Relaxed structures from a DFT study of the etch step (*O)3SiCl + HF(g) + H2O(g) → (*O)3SiF + HCl(g) + H2O(g) (HF replacing Cl, with H2O as the proton's relay) on α-cristobalite SiO2(101) with 4.9 Cl per nm²

They can include metastable forms, forms that only their symmetry keeps from distorting, and reference structures, such as a clean host or a free molecule. Many lattices were held, and may come from another functional. Learned potentials proposed many of the starting structures, and made any amorphous part.

A slab (8 Cl, 1 F, 11 H, 57 O and 32 Si atoms), relaxed in r2SCAN+rVV10 with the first 40 atoms held:
109
Lattice="12.8567 0 0 -2.0524 12.6918 0 0 0 27.5" pbc="T T F"
H 7.08 2.814 6
H 3.353 5.987 6
H -0.375 9.16 6
H 8.755 12.333 6
H 1.73 0.184 6.474
H 10.859 3.357 6.474
H 7.132 6.53 6.474
H 3.405 9.703 6.474
O 5.86 1.102 7.332
O 2.133 4.275 7.332
O 11.262 7.448 7.332
O 7.535 10.621 7.332
Si 6.589 2.542 7.355
Si 2.862 5.715 7.355
Si -0.866 8.888 7.355
Si 8.264 12.061 7.355
Si 2.254 0.295 7.843
O 9.267 0.518 7.773
Si 11.383 3.467 7.843
O 5.539 3.691 7.773
Si 7.656 6.64 7.843
O 1.812 6.864 7.773
Si 3.929 9.813 7.843
O 10.941 10.037 7.773
O 0 2.816 7.898
O 9.129 5.989 7.898
O 5.402 9.162 7.898
O 1.675 12.335 7.898
Si 5.232 0.017 8.345
O 2.383 1.84 8.29
Si 1.505 3.19 8.345
O 11.512 5.013 8.29
Si 10.634 6.363 8.345
O 7.785 8.186 8.29
Si 6.907 9.536 8.345
O 4.058 11.358 8.29
O 7.806 2.577 8.414
O 4.078 5.75 8.414
O 0.351 8.923 8.414
O 9.481 12.096 8.414
Si 9.106 1.723 8.83
Si 5.376 4.891 8.84
Si 1.648 8.06 8.844
Si 10.773 11.237 8.84
O 10.408 2.679 8.864
O 6.679 5.848 8.867
O 2.951 9.02 8.87
O -0.775 12.189 8.867
O 1.553 3.835 9.828
O 10.698 7.015 9.824
O 6.916 10.153 9.849
O 5.292 0.587 9.867
O 8.918 1.11 10.302
O 5.18 4.267 10.314
O 1.464 7.402 10.306
O 10.514 10.638 10.313
O 0.401 2.078 11.349
Si 1.081 3.537 11.341
O 9.412 5.337 11.322
Si 10.198 6.741 11.331
Si 4.84 0.369 11.409
Si 6.509 9.964 11.404
O 5.73 8.554 11.532
O 2.034 11.643 11.519
O -0.114 10.146 11.575
O 11.09 0.636 11.73
Si 9.636 1.336 11.728
Si -1.586 10.777 11.733
O 3.81 1.557 11.792
O 7.342 3.773 11.766
Si 5.874 4.452 11.761
O -0.013 4.631 11.801
O 3.619 6.987 11.805
Si 2.109 7.568 11.777
O 9.172 7.894 11.786
O 5.562 11.162 11.906
O 9.82 2.905 12.063
O 6.041 6.023 12.102
O 2.15 9.108 12.2
O -1.44 12.322 12.168
Si 12.574 0.957 12.278
Si 8.833 4.161 12.251
Si 5.107 7.315 12.334
Si 1.296 10.46 12.317
O 2.335 3.628 12.355
O 11.446 6.751 12.358
O 7.811 10.012 12.359
O 6.076 0.468 12.452
O 8.681 0.692 12.831
Si 3.625 2.78 12.829
Si -0.146 5.868 12.832
O 1.204 6.745 12.827
Si 9.057 9.114 12.835
O 10.408 9.988 12.844
O 4.926 3.735 12.85
Si 5.361 12.391 12.936
F 3.601 10.556 13.632
Cl 12.485 1.576 14.201
Cl 8.786 4.734 14.191
Cl 0.787 10.96 14.222
Cl 5.082 7.687 14.334
H 3.481 10.351 14.578
Cl 3.345 2.098 14.707
Cl -0.431 5.227 14.722
Cl 8.754 8.434 14.711
Cl 5.483 12.066 14.953
H 3.089 9 16.092
O 3.326 9.934 16.05
H 4.21 9.997 16.432

A slab (8 Cl, 1 F, 11 H, 57 O and 32 Si atoms), relaxed in r2SCAN+rVV10 with the first 40 atoms held:
109
Lattice="12.8567 0 0 -2.0524 12.6918 0 0 0 27.5" pbc="T T F"
H 7.08 2.814 6
H 3.353 5.987 6
H -0.375 9.16 6
H 8.755 12.333 6
H 1.73 0.184 6.474
H 10.859 3.357 6.474
H 7.132 6.53 6.474
H 3.405 9.703 6.474
O 5.86 1.102 7.332
O 2.133 4.275 7.332
O 11.262 7.448 7.332
O 7.535 10.621 7.332
Si 6.589 2.542 7.355
Si 2.862 5.715 7.355
Si -0.866 8.888 7.355
Si 8.264 12.061 7.355
Si 2.254 0.295 7.843
O 9.267 0.518 7.773
Si 11.383 3.467 7.843
O 5.539 3.691 7.773
Si 7.656 6.64 7.843
O 1.812 6.864 7.773
Si 3.929 9.813 7.843
O 10.941 10.037 7.773
O 0 2.816 7.898
O 9.129 5.989 7.898
O 5.402 9.162 7.898
O 1.675 12.335 7.898
Si 5.232 0.017 8.345
O 2.383 1.84 8.29
Si 1.505 3.19 8.345
O 11.512 5.013 8.29
Si 10.634 6.363 8.345
O 7.785 8.186 8.29
Si 6.907 9.536 8.345
O 4.058 11.358 8.29
O 7.806 2.577 8.414
O 4.078 5.75 8.414
O 0.351 8.923 8.414
O 9.481 12.096 8.414
Si 9.106 1.722 8.83
Si 5.376 4.892 8.839
Si 1.648 8.061 8.843
Si 10.773 11.237 8.84
O 10.408 2.678 8.864
O 6.679 5.849 8.867
O 2.951 9.02 8.87
O -0.775 12.189 8.867
O 1.553 3.835 9.829
O 10.698 7.016 9.823
O 5.295 0.59 9.866
O 6.91 10.149 9.851
O 8.92 1.108 10.302
O 5.182 4.267 10.313
O 1.46 7.404 10.305
O 10.516 10.64 10.315
Si 1.079 3.538 11.341
O 9.408 5.345 11.325
Si 10.199 6.746 11.33
Si 4.84 0.373 11.406
O 0.398 2.079 11.35
Si 6.511 9.972 11.409
O 2.039 11.645 11.516
O 5.732 8.565 11.561
O -0.11 10.152 11.574
O 11.088 0.637 11.736
Si 9.636 1.341 11.728
Si -1.582 10.779 11.734
O 3.809 1.561 11.786
O 7.342 3.776 11.768
Si 5.874 4.454 11.761
O -0.014 4.633 11.801
O 3.619 6.99 11.793
Si 2.107 7.569 11.775
O 9.173 7.9 11.783
O 5.571 11.176 11.909
O 9.825 2.912 12.053
O 6.041 6.027 12.099
O 2.151 9.109 12.201
O -1.442 12.325 12.172
Si 12.572 0.96 12.281
Si 8.835 4.164 12.251
Si 5.102 7.314 12.338
Si 1.301 10.464 12.316
O 2.332 3.628 12.358
O 11.447 6.756 12.356
O 7.821 10.027 12.352
O 6.074 0.477 12.451
O 8.678 0.709 12.835
Si 3.625 2.781 12.827
O 4.925 3.739 12.85
Si -0.146 5.871 12.831
O 1.206 6.744 12.826
Si 9.061 9.121 12.832
O 10.417 9.987 12.847
Si 5.36 12.404 12.938
F 3.617 10.559 13.619
Cl 12.486 1.585 14.203
Cl 8.792 4.726 14.194
Cl 0.798 10.967 14.221
Cl 5.05 7.652 14.346
H 3.491 10.35 14.566
Cl 3.351 2.089 14.702
Cl -0.437 5.234 14.721
Cl 8.741 8.441 14.705
Cl 5.477 12.092 14.959
O 3.348 9.941 16.029
H 3.232 8.984 16.067
H 4.216 10.114 16.413

A slab (8 Cl, 1 F, 11 H, 57 O and 32 Si atoms), relaxed in r2SCAN+rVV10 with the first 40 atoms held:
109
Lattice="12.8567 0 0 -2.0524 12.6918 0 0 0 27.5" pbc="T T F"
H 7.08 2.814 6
H 3.353 5.987 6
H -0.375 9.16 6
H 8.755 12.333 6
H 1.73 0.184 6.474
H 10.859 3.357 6.474
H 7.132 6.53 6.474
H 3.405 9.703 6.474
O 5.86 1.102 7.332
O 2.133 4.275 7.332
O 11.262 7.448 7.332
O 7.535 10.621 7.332
Si 6.589 2.542 7.355
Si 2.862 5.715 7.355
Si -0.866 8.888 7.355
Si 8.264 12.061 7.355
Si 2.254 0.295 7.843
O 9.267 0.518 7.773
Si 11.383 3.467 7.843
O 5.539 3.691 7.773
Si 7.656 6.64 7.843
O 1.812 6.864 7.773
Si 3.929 9.813 7.843
O 10.941 10.037 7.773
O 0 2.816 7.898
O 9.129 5.989 7.898
O 5.402 9.162 7.898
O 1.675 12.335 7.898
Si 5.232 0.017 8.345
O 2.383 1.84 8.29
Si 1.505 3.19 8.345
O 11.512 5.013 8.29
Si 10.634 6.363 8.345
O 7.785 8.186 8.29
Si 6.907 9.536 8.345
O 4.058 11.358 8.29
O 7.806 2.577 8.414
O 4.078 5.75 8.414
O 0.351 8.923 8.414
O 9.481 12.096 8.414
Si 9.103 1.719 8.845
Si 5.377 4.891 8.847
Si 1.649 8.064 8.841
Si 10.778 11.238 8.842
O 10.409 2.672 8.868
O 6.681 5.848 8.867
O 2.952 9.021 8.868
O -0.773 12.193 8.868
O 5.26 0.64 9.84
O 1.534 3.816 9.836
O 10.668 6.995 9.835
O 6.951 10.168 9.832
O 8.894 1.119 10.327
O 5.186 4.294 10.334
O 1.444 7.448 10.316
O 10.573 10.629 10.32
Si 1.043 3.542 11.348
O 9.472 5.237 11.333
Si 10.171 6.693 11.343
O 5.719 8.421 11.323
Si 6.44 9.866 11.331
Si 4.765 0.367 11.351
O 0.336 2.092 11.387
O 1.966 11.626 11.373
O 11.049 0.606 11.768
Si 9.565 1.245 11.794
O 3.725 1.513 11.807
O 7.321 3.79 11.814
Si 5.845 4.44 11.806
O -0.009 4.683 11.79
O 3.585 6.94 11.789
Si 2.11 7.597 11.78
O 9.111 7.824 11.8
O -0.152 10.109 11.797
Si -1.629 10.77 11.789
O 5.372 10.993 11.769
O 9.693 2.789 12.244
O 5.98 5.992 12.234
O 2.26 9.157 12.18
O -1.475 12.32 12.216
Si 12.526 0.957 12.317
Si 8.815 4.139 12.322
Si 5.07 7.316 12.301
Si 1.338 10.468 12.294
O 6.01 0.399 12.376
O 2.298 3.621 12.359
O 11.416 6.767 12.37
O 7.677 9.92 12.366
O 8.644 0.413 12.819
Si 3.571 2.752 12.834
O 4.889 3.668 12.845
Si -0.157 5.908 12.838
O 1.16 6.838 12.833
Si 8.962 9.059 12.836
O 10.28 9.988 12.826
Si 5.25 12.231 12.798
Cl 12.43 1.575 14.236
Cl 8.811 4.872 14.198
Cl 5 8.028 14.193
Cl 1.286 11.057 14.239
F 5.018 11.64 14.245
Cl 3.227 2.1 14.717
Cl -0.405 5.24 14.719
Cl 8.695 8.421 14.725
Cl 7.063 2.18 15.302
H 6.314 1.218 15.849
H 4.552 0.148 15.924
H 3.733 11.94 15.904
O 3.335 12.68 16.381

A slab (8 Cl, 1 F, 11 H, 57 O and 32 Si atoms), relaxed in r2SCAN+rVV10 with the first 40 atoms held:
109
Lattice="12.8567 0 0 -2.0524 12.6918 0 0 0 27.5" pbc="T T F"
H 7.08 2.814 6
H 3.353 5.987 6
H -0.375 9.16 6
H 8.755 12.333 6
H 1.73 0.184 6.474
H 10.859 3.357 6.474
H 7.132 6.53 6.474
H 3.405 9.703 6.474
O 5.86 1.102 7.332
O 2.133 4.275 7.332
O 11.262 7.448 7.332
O 7.535 10.621 7.332
Si 6.589 2.542 7.355
Si 2.862 5.715 7.355
Si -0.866 8.888 7.355
Si 8.264 12.061 7.355
Si 2.254 0.295 7.843
O 9.267 0.518 7.773
Si 11.383 3.467 7.843
O 5.539 3.691 7.773
Si 7.656 6.64 7.843
O 1.812 6.864 7.773
Si 3.929 9.813 7.843
O 10.941 10.037 7.773
O 0 2.816 7.898
O 9.129 5.989 7.898
O 5.402 9.162 7.898
O 1.675 12.335 7.898
Si 5.232 0.017 8.345
O 2.383 1.84 8.29
Si 1.505 3.19 8.345
O 11.512 5.013 8.29
Si 10.634 6.363 8.345
O 7.785 8.186 8.29
Si 6.907 9.536 8.345
O 4.058 11.358 8.29
O 7.806 2.577 8.414
O 4.078 5.75 8.414
O 0.351 8.923 8.414
O 9.481 12.096 8.414
Si 9.103 1.719 8.845
Si 5.377 4.892 8.847
Si 1.649 8.064 8.84
Si 10.778 11.238 8.842
O 10.409 2.672 8.868
O 6.681 5.848 8.867
O 2.952 9.022 8.868
O -0.773 12.193 8.868
O 5.261 0.639 9.841
O 1.534 3.815 9.836
O 10.669 6.998 9.834
O 6.949 10.169 9.832
O 8.895 1.119 10.328
O 5.186 4.294 10.333
O 1.444 7.448 10.316
O 10.573 10.63 10.32
Si 1.043 3.544 11.349
O 9.468 5.241 11.326
Si 10.169 6.697 11.34
O 5.712 8.428 11.325
Si 6.438 9.871 11.332
Si 4.764 0.371 11.352
O 0.334 2.095 11.388
O 1.963 11.632 11.379
O 11.048 0.608 11.773
Si 9.565 1.251 11.795
O 3.727 1.521 11.803
O 7.32 3.792 11.815
Si 5.845 4.444 11.806
O -0.008 4.685 11.79
O 3.582 6.941 11.792
Si 2.108 7.6 11.78
O 9.109 7.828 11.798
O -0.153 10.111 11.799
Si -1.63 10.772 11.79
O 5.374 11.002 11.769
O 9.695 2.797 12.24
O 5.981 5.997 12.228
O 2.26 9.16 12.178
O -1.476 12.322 12.216
Si 12.526 0.959 12.318
Si 8.814 4.144 12.318
Si 5.068 7.319 12.301
Si 1.336 10.47 12.297
O 6.008 0.405 12.378
O 2.297 3.624 12.361
O 11.413 6.768 12.369
O 7.676 9.923 12.366
O 8.641 0.425 12.822
Si 3.572 2.758 12.834
O 4.888 3.675 12.847
Si -0.159 5.911 12.837
O 1.156 6.844 12.833
Si 8.96 9.062 12.835
O 10.278 9.99 12.827
Si 5.249 12.238 12.799
Cl 12.435 1.581 14.237
Cl 8.816 4.881 14.192
Cl 5.001 8.025 14.195
Cl 1.283 11.057 14.242
F 5.017 11.65 14.247
Cl 3.236 2.1 14.716
Cl -0.407 5.246 14.718
Cl 8.695 8.421 14.724
Cl 7.083 2.213 15.373
H 4.57 0.149 15.932
H 6.328 1.238 15.889
H 3.761 11.956 15.899
O 3.353 12.683 16.388

A slab (8 Cl, 1 F, 11 H, 57 O and 32 Si atoms), relaxed in r2SCAN+rVV10 with the first 40 atoms held:
109
Lattice="12.8567 0 0 -2.0524 12.6918 0 0 0 27.5" pbc="T T F"
H 7.08 2.814 6
H 3.353 5.987 6
H -0.375 9.16 6
H 8.755 12.333 6
H 1.73 0.184 6.474
H 10.859 3.357 6.474
H 7.132 6.53 6.474
H 3.405 9.703 6.474
O 5.86 1.102 7.332
O 2.133 4.275 7.332
O 11.262 7.448 7.332
O 7.535 10.621 7.332
Si 6.589 2.542 7.355
Si 2.862 5.715 7.355
Si -0.866 8.888 7.355
Si 8.264 12.061 7.355
Si 2.254 0.295 7.843
O 9.267 0.518 7.773
Si 11.383 3.467 7.843
O 5.539 3.691 7.773
Si 7.656 6.64 7.843
O 1.812 6.864 7.773
Si 3.929 9.813 7.843
O 10.941 10.037 7.773
O 0 2.816 7.898
O 9.129 5.989 7.898
O 5.402 9.162 7.898
O 1.675 12.335 7.898
Si 5.232 0.017 8.345
O 2.383 1.84 8.29
Si 1.505 3.19 8.345
O 11.512 5.013 8.29
Si 10.634 6.363 8.345
O 7.785 8.186 8.29
Si 6.907 9.536 8.345
O 4.058 11.358 8.29
O 7.806 2.577 8.414
O 4.078 5.75 8.414
O 0.351 8.923 8.414
O 9.481 12.096 8.414
Si 9.103 1.721 8.842
Si 5.376 4.891 8.846
Si 1.649 8.064 8.843
Si 10.779 11.238 8.841
O 10.41 2.673 8.869
O 6.681 5.847 8.867
O 2.952 9.021 8.868
O -0.775 12.195 8.869
O 5.263 0.649 9.832
O 1.542 3.81 9.839
O 10.672 6.993 9.837
O 6.939 10.169 9.834
O 8.898 1.126 10.327
O 5.181 4.286 10.327
O 1.448 7.453 10.321
O 10.579 10.623 10.319
Si 4.792 0.367 11.349
O 9.512 5.219 11.344
Si 10.193 6.684 11.347
Si 6.455 9.875 11.347
O 0.371 2.087 11.409
Si 1.079 3.537 11.36
O 5.74 8.428 11.356
O 2.004 11.621 11.375
O 11.073 0.616 11.745
Si 9.581 1.239 11.785
O 3.752 1.512 11.808
O 7.341 3.794 11.763
Si 5.859 4.433 11.79
O 0.018 4.669 11.804
O 3.602 6.94 11.77
Si 2.13 7.602 11.78
O 9.124 7.799 11.817
O -0.119 10.108 11.77
Si -1.6 10.75 11.78
O 5.397 10.995 11.818
O 6.006 5.986 12.206
O 2.28 9.155 12.193
O -1.463 12.302 12.215
O 6.061 0.415 12.339
Si 12.549 0.94 12.303
O 9.702 2.777 12.273
Si 8.818 4.125 12.309
Si 5.085 7.301 12.302
O 7.72 9.928 12.35
Si 1.363 10.475 12.304
O 2.331 3.614 12.37
O 11.445 6.764 12.365
O 8.7 0.389 12.826
O 4.918 3.671 12.844
Si -0.129 5.907 12.835
O 1.189 6.831 12.837
Si 8.987 9.053 12.832
O 10.321 9.959 12.822
Si 5.267 12.243 12.845
Si 3.608 2.742 12.85
Cl 12.438 1.528 14.247
Cl 8.797 4.871 14.193
Cl 4.995 7.94 14.216
Cl 1.282 11.091 14.226
F 7.055 2.179 14.379
Cl 3.308 2.075 14.723
Cl -0.391 5.244 14.723
Cl 8.703 8.435 14.728
Cl 4.997 11.583 14.73
H 7.843 2.055 14.916
H 9.641 1.042 15.342
H 9.815 2.564 15.359
O 9.229 1.856 15.655

A slab (8 Cl, 1 F, 11 H, 57 O and 32 Si atoms), relaxed in r2SCAN+rVV10 with the first 40 atoms held:
109
Lattice="12.8567 0 0 -2.0524 12.6918 0 0 0 27.5" pbc="T T F"
H 7.08 2.814 6
H 3.353 5.987 6
H -0.375 9.16 6
H 8.755 12.333 6
H 1.73 0.184 6.474
H 10.859 3.357 6.474
H 7.132 6.53 6.474
H 3.405 9.703 6.474
O 5.86 1.102 7.332
O 2.133 4.275 7.332
O 11.262 7.448 7.332
O 7.535 10.621 7.332
Si 6.589 2.542 7.355
Si 2.862 5.715 7.355
Si -0.866 8.888 7.355
Si 8.264 12.061 7.355
Si 2.254 0.295 7.843
O 9.267 0.518 7.773
Si 11.383 3.467 7.843
O 5.539 3.691 7.773
Si 7.656 6.64 7.843
O 1.812 6.864 7.773
Si 3.929 9.813 7.843
O 10.941 10.037 7.773
O 0 2.816 7.898
O 9.129 5.989 7.898
O 5.402 9.162 7.898
O 1.675 12.335 7.898
Si 5.232 0.017 8.345
O 2.383 1.84 8.29
Si 1.505 3.19 8.345
O 11.512 5.013 8.29
Si 10.634 6.363 8.345
O 7.785 8.186 8.29
Si 6.907 9.536 8.345
O 4.058 11.358 8.29
O 7.806 2.577 8.414
O 4.078 5.75 8.414
O 0.351 8.923 8.414
O 9.481 12.096 8.414
Si 9.104 1.721 8.843
Si 5.376 4.89 8.848
Si 1.648 8.064 8.842
Si 10.779 11.238 8.842
O 10.411 2.673 8.867
O 6.68 5.848 8.868
O 2.952 9.021 8.868
O -0.774 12.194 8.869
O 5.262 0.643 9.837
O 1.536 3.825 9.831
O 10.668 6.991 9.837
O 6.931 10.168 9.835
O 8.901 1.122 10.325
O 5.182 4.283 10.332
O 1.447 7.453 10.321
O 10.581 10.624 10.319
Si 1.078 3.531 11.348
O 9.536 5.191 11.339
Si 10.196 6.664 11.348
O 5.756 8.392 11.338
Si 6.454 9.848 11.344
Si 4.803 0.341 11.353
O 0.417 2.062 11.39
O 2.02 11.594 11.376
O 11.098 0.621 11.712
Si 9.598 1.224 11.781
O 3.752 1.47 11.835
O 7.358 3.794 11.753
Si 5.877 4.417 11.79
O 0.01 4.64 11.824
O 3.603 6.93 11.763
Si 2.127 7.584 11.781
O 9.121 7.772 11.829
O -0.12 10.1 11.771
Si -1.603 10.745 11.783
O 5.37 10.938 11.835
O 5.993 5.963 12.234
O 2.272 9.134 12.215
O -1.459 12.29 12.231
O 6.073 0.392 12.345
Si 12.563 0.94 12.301
O 9.701 2.755 12.276
O 2.358 3.627 12.33
Si 8.835 4.111 12.324
Si 5.085 7.287 12.297
O 7.719 9.904 12.345
Si 1.36 10.456 12.305
O 11.456 6.757 12.357
O 8.735 0.313 12.781
Si 3.61 2.741 12.816
O 4.946 3.625 12.847
Si -0.133 5.889 12.844
O 1.197 6.798 12.833
Si 8.986 9.033 12.833
O 10.321 9.939 12.816
Si 5.289 12.216 12.829
Cl 12.436 1.57 14.218
F 7.334 2.194 14.205
Cl 8.809 4.901 14.18
Cl 4.994 7.952 14.205
Cl 1.272 11.09 14.228
Cl 3.217 2.119 14.716
Cl -0.399 5.254 14.737
Cl 8.702 8.437 14.736
Cl 5.001 11.57 14.732
H 6.895 2.097 15.061
H 5.174 1.98 16.077
O 6.084 1.773 16.335
H 6.117 0.809 16.367

A slab (8 Cl, 1 F, 11 H, 57 O and 32 Si atoms), relaxed in r2SCAN+rVV10 with the first 40 atoms held:
109
Lattice="12.8567 0 0 -2.0524 12.6918 0 0 0 27.5" pbc="T T F"
H 7.08 2.814 6
H 3.353 5.987 6
H -0.375 9.16 6
H 8.755 12.333 6
H 1.73 0.184 6.474
H 10.859 3.357 6.474
H 7.132 6.53 6.474
H 3.405 9.703 6.474
O 5.86 1.102 7.332
O 2.133 4.275 7.332
O 11.262 7.448 7.332
O 7.535 10.621 7.332
Si 6.589 2.542 7.355
Si 2.862 5.715 7.355
Si -0.866 8.888 7.355
Si 8.264 12.061 7.355
Si 2.254 0.295 7.843
O 9.267 0.518 7.773
Si 11.383 3.467 7.843
O 5.539 3.691 7.773
Si 7.656 6.64 7.843
O 1.812 6.864 7.773
Si 3.929 9.813 7.843
O 10.941 10.037 7.773
O 0 2.816 7.898
O 9.129 5.989 7.898
O 5.402 9.162 7.898
O 1.675 12.335 7.898
Si 5.232 0.017 8.345
O 2.383 1.84 8.29
Si 1.505 3.19 8.345
O 11.512 5.013 8.29
Si 10.634 6.363 8.345
O 7.785 8.186 8.29
Si 6.907 9.536 8.345
O 4.058 11.358 8.29
O 7.806 2.577 8.414
O 4.078 5.75 8.414
O 0.351 8.923 8.414
O 9.481 12.096 8.414
Si 9.103 1.721 8.841
Si 5.377 4.891 8.846
Si 1.649 8.064 8.842
Si 10.779 11.238 8.841
O 10.41 2.673 8.869
O 6.681 5.848 8.866
O 2.953 9.02 8.868
O -0.775 12.195 8.869
O 5.263 0.645 9.834
O 1.544 3.813 9.838
O 10.669 6.992 9.837
O 6.936 10.168 9.835
O 8.896 1.124 10.325
O 5.181 4.285 10.326
O 1.446 7.451 10.32
O 10.579 10.626 10.32
Si 4.787 0.355 11.349
O 9.516 5.208 11.34
Si 10.193 6.675 11.347
O 5.744 8.412 11.345
Si 6.452 9.861 11.345
O 0.371 2.076 11.386
Si 1.077 3.53 11.355
O 2.003 11.606 11.366
O 11.07 0.611 11.746
Si 9.578 1.235 11.782
O 3.743 1.493 11.814
O 7.342 3.792 11.76
Si 5.858 4.424 11.791
O 0.012 4.655 11.808
O 3.601 6.933 11.766
Si 2.127 7.592 11.779
O 9.123 7.789 11.823
O -0.124 10.104 11.776
Si -1.604 10.749 11.783
O 5.386 10.972 11.826
O 5.999 5.975 12.217
O 2.273 9.144 12.198
O -1.467 12.299 12.224
O 6.053 0.398 12.344
Si 12.548 0.941 12.295
O 9.697 2.768 12.279
Si 8.817 4.122 12.314
Si 5.084 7.293 12.299
Si 1.36 10.466 12.305
O 2.327 3.599 12.369
O 11.447 6.757 12.362
O 7.715 9.916 12.351
O 8.696 0.374 12.814
O 4.916 3.653 12.837
Si -0.131 5.895 12.837
O 1.191 6.814 12.833
Si 8.984 9.045 12.834
O 10.315 9.956 12.821
Si 5.265 12.23 12.841
Si 3.604 2.728 12.851
Cl 12.443 1.562 14.231
Cl 8.802 4.873 14.191
Cl 4.996 7.952 14.207
Cl 1.29 11.089 14.225
F 7.075 2.218 14.354
Cl 3.308 2.073 14.729
Cl -0.396 5.24 14.725
Cl 8.704 8.438 14.735
Cl 5.015 11.591 14.741
H 7.854 2.062 14.895
H 9.956 2.109 15.236
H 9.315 0.736 15.461
O 9.195 1.676 15.643

A slab (8 Cl, 1 F, 11 H, 57 O and 32 Si atoms), relaxed in r2SCAN+rVV10 with the first 40 atoms held:
109
Lattice="12.8567 0 0 -2.0524 12.6918 0 0 0 27.5" pbc="T T F"
H 7.08 2.814 6
H 3.353 5.987 6
H -0.375 9.16 6
H 8.755 12.333 6
H 1.73 0.184 6.474
H 10.859 3.357 6.474
H 7.132 6.53 6.474
H 3.405 9.703 6.474
O 5.86 1.102 7.332
O 2.133 4.275 7.332
O 11.262 7.448 7.332
O 7.535 10.621 7.332
Si 6.589 2.542 7.355
Si 2.862 5.715 7.355
Si -0.866 8.888 7.355
Si 8.264 12.061 7.355
Si 2.254 0.295 7.843
O 9.267 0.518 7.773
Si 11.383 3.467 7.843
O 5.539 3.691 7.773
Si 7.656 6.64 7.843
O 1.812 6.864 7.773
Si 3.929 9.813 7.843
O 10.941 10.037 7.773
O 0 2.816 7.898
O 9.129 5.989 7.898
O 5.402 9.162 7.898
O 1.675 12.335 7.898
Si 5.232 0.017 8.345
O 2.383 1.84 8.29
Si 1.505 3.19 8.345
O 11.512 5.013 8.29
Si 10.634 6.363 8.345
O 7.785 8.186 8.29
Si 6.907 9.536 8.345
O 4.058 11.358 8.29
O 7.806 2.577 8.414
O 4.078 5.75 8.414
O 0.351 8.923 8.414
O 9.481 12.096 8.414
Si 9.103 1.718 8.845
Si 5.377 4.891 8.843
Si 1.648 8.065 8.842
Si 10.778 11.238 8.843
O 10.408 2.675 8.867
O 6.681 5.847 8.867
O 2.953 9.018 8.869
O -0.774 12.194 8.867
O 5.266 0.648 9.833
O 1.548 3.818 9.835
O 10.669 6.996 9.833
O 6.946 10.168 9.832
O 8.906 1.116 10.327
O 5.178 4.287 10.324
O 1.442 7.458 10.326
O 10.581 10.632 10.324
Si 10.178 6.748 11.348
Si 6.447 9.921 11.347
Si 4.779 0.399 11.351
O 0.308 2.14 11.401
Si 1.059 3.566 11.351
O 9.463 5.305 11.406
O 5.715 8.482 11.386
O 1.991 11.655 11.4
O 11.048 0.617 11.793
Si 9.571 1.275 11.793
O 3.736 1.556 11.775
O 7.327 3.8 11.785
Si 5.851 4.456 11.785
O 0.027 4.74 11.768
O 3.596 6.964 11.783
Si 2.131 7.635 11.776
O 9.137 7.9 11.78
O -0.131 10.138 11.791
Si -1.605 10.8 11.786
O 5.409 11.08 11.766
O 9.726 2.833 12.193
O 6.001 6.014 12.181
O 2.271 9.186 12.187
O -1.454 12.358 12.183
Si 12.531 0.979 12.321
Si 8.81 4.151 12.322
Si 5.082 7.33 12.319
Si 1.35 10.505 12.328
O 6.033 0.474 12.363
O 2.303 3.637 12.376
O 11.444 6.831 12.354
O 7.699 9.986 12.365
Si 3.588 2.769 12.837
O 4.905 3.698 12.845
Si -0.143 5.954 12.814
Si 8.979 9.122 12.833
O 10.302 10.043 12.845
Si 5.25 12.284 12.841
O 8.626 0.517 12.851
O 1.187 6.882 12.866
Cl 8.733 4.751 14.249
Cl 4.991 7.931 14.238
Cl 12.464 1.573 14.25
Cl 1.282 11.079 14.256
Cl 3.317 2.076 14.705
Cl -0.435 5.267 14.691
Cl 8.701 8.434 14.703
Cl 4.945 11.573 14.688
H 1.771 7.289 14.846
O 1.987 7.447 15.774
H 2.792 8.781 16.211
H 1.172 7.271 16.256
F 3.282 9.542 16.502
